Relaxed structures: FrK2NbO4

One point defect at a time was put into FrK2NbO4: Fr vacancy; Fr interstitial. The perfect cell has 32 atoms. Its lattice was held, and the atoms relaxed.

FrK2NbO4 (I-42m), relaxed in r2SCAN:
{"group": "I-42m", "cell": {"a": 6.534, "c": 8.232}, "sites": [["Fr", "2a", 0, 0, 0], ["K", "4d", 0, 0.5, 0.25], ["Nb", "2b", 0, 0, 0.5], ["O", "8i", 0.1654, 0.1654, 0.6284]]}

FrK2NbO4 (I-42m), relaxed in r2SCAN+rVV10:
{"group": "I-42m", "cell": {"a": 6.503, "c": 8.102}, "sites": [["Fr", "2a", 0, 0, 0], ["K", "4d", 0, 0.5, 0.25], ["Nb", "2b", 0, 0, 0.5], ["O", "8i", 0.1662, 0.1662, 0.63]]}

A neutral Fr vacancy in FrK2NbO4 (I-42m), 32-atom cell, spin-polarized, relaxed in PBEsol:
{"group": "I-4m2", "cell": {"a": 9.173, "c": 16.368}, "sites": [["Fr", "2b", 0, 0, 0.5], ["Fr", "2c", 0, 0.5, 0.25], ["Fr", "2d", 0, 0.5, 0.75], ["K", "16j", 0.2355, 0.2436, 0.1207], ["Nb", "4e", 0, 0, 0.2636], ["Nb", "4f", 0, 0.5, 0.5053], ["O", "8i", 0, 0.1661, 0.672], ["O", "8i", 0, 0.1701, 0.2017], ["O", "8i", 0, 0.3348, 0.4391], ["O", "8i", 0, 0.3369, 0.9291]]}

A neutral Fr vacancy in FrK2NbO4 (I-42m), 32-atom cell, spin-polarized, relaxed in r2SCAN+rVV10:
{"group": "I-4m2", "cell": {"a": 9.197, "c": 16.203}, "sites": [["Fr", "2b", 0, 0, 0.5], ["Fr", "2c", 0, 0.5, 0.25], ["Fr", "2d", 0, 0.5, 0.75], ["K", "16j", 0.2369, 0.2438, 0.1207], ["Nb", "4e", 0, 0, 0.2623], ["Nb", "4f", 0, 0.5, 0.5041], ["O", "8i", 0, 0.166, 0.6729], ["O", "8i", 0, 0.1699, 0.2], ["O", "8i", 0, 0.3348, 0.4374], ["O", "8i", 0, 0.3368, 0.9301]]}

A neutral Fr interstitial in FrK2NbO4 (I-42m), 32-atom cell, relaxed in r2SCAN:
33
Lattice="6.5345 6.5345 0 -6.5345 6.5345 0 0 6.5345 8.2318" pbc="T T T"
Fr 0 6.456 0
Fr 0 12.694 0
Nb -3.3 9.798 0.218
O 4.503 8.603 0.535
O 2.316 4.711 0.963
K -3.384 6.442 1.027
O 2.206 10.507 1.097
O -2.363 8.824 1.49
K 0.006 3.219 1.906
K 3.378 6.942 2.199
K 0.039 9.562 2.214
O 0.889 13.949 2.666
O -1.097 11.838 2.784
O -0.852 5.639 3.083
O 1.417 7.697 3.673
Nb -0.186 13.028 3.851
Fr -3.267 7.183 4.116
Fr 3.267 10.039 4.116
Fr -3.267 10.605 4.116
Nb 0.186 6.494 4.381
O -1.417 14.231 4.559
O 0.852 12.174 5.148
O -5.437 11.838 5.448
O -0.889 7.415 5.566
K -3.378 13.477 6.033
K -0.039 16.097 6.018
K -0.006 9.754 6.326
O 2.363 15.359 6.742
O 4.329 10.507 7.135
K 3.384 12.976 7.205
O -2.316 11.246 7.269
O 2.032 8.603 7.697
Nb -3.235 9.798 8.014

A neutral Fr interstitial in FrK2NbO4 (I-42m), 32-atom cell, relaxed in PBEsol:
33
Lattice="6.486 6.486 0 -6.486 6.486 0 0 6.486 8.184" pbc="T T T"
Fr 0 6.394 0
Fr 0 12.596 0
Nb -3.279 9.723 0.223
O 4.482 8.53 0.527
O 2.29 4.684 0.967
K -3.364 6.389 1.029
O 2.184 10.427 1.093
O -2.344 8.747 1.494
K 0.004 3.184 1.903
K 3.347 6.904 2.188
K 0.034 9.492 2.196
O 0.892 13.841 2.639
O -1.104 11.746 2.763
O -0.853 5.596 3.062
O 1.409 7.666 3.659
Nb -0.188 12.935 3.828
Fr -3.243 7.134 4.092
Fr 3.243 9.983 4.092
Fr -3.243 10.526 4.092
Nb 0.188 6.449 4.356
O -1.409 14.153 4.525
O 0.853 12.082 5.122
O -5.382 11.746 5.421
O -0.892 7.355 5.545
K -3.347 13.39 5.996
K -0.034 15.978 5.988
K -0.004 9.67 6.281
O 2.344 15.233 6.69
O 4.302 10.427 7.091
O -2.29 11.17 7.217
K 3.364 12.875 7.155
O 2.004 8.53 7.657
Nb -3.207 9.723 7.961

A neutral Fr interstitial in FrK2NbO4 (I-42m), 32-atom cell, relaxed in r2SCAN+rVV10:
33
Lattice="6.5034 6.5034 0 -6.5034 6.5034 0 0 6.5034 8.1015" pbc="T T T"
Fr 0 6.451 0
Fr 0 12.622 0
Nb -3.284 9.754 0.217
O 4.5 8.57 0.526
O 2.312 4.702 0.967
K -3.367 6.41 0.999
O 2.195 10.461 1.101
O -2.347 8.772 1.481
K 0.014 3.212 1.871
K 3.378 6.911 2.166
K 0.041 9.51 2.186
O 0.887 13.884 2.615
O -1.085 11.769 2.733
O -0.86 5.609 3
O 1.417 7.656 3.602
Nb -0.181 12.96 3.802
Fr -3.252 7.148 4.051
Fr 3.252 9.994 4.051
Fr -3.252 10.553 4.051
Nb 0.181 6.456 4.299
O -1.417 14.159 4.5
O 0.86 12.112 5.102
O -5.419 11.769 5.369
O -0.887 7.381 5.486
K -3.378 13.415 5.935
K -0.041 16.013 5.915
K -0.014 9.715 6.231
O 2.347 15.276 6.621
O 4.309 10.461 7
O -2.312 11.206 7.135
K 3.367 12.913 7.103
O 2.003 8.57 7.576
Nb -3.22 9.754 7.884
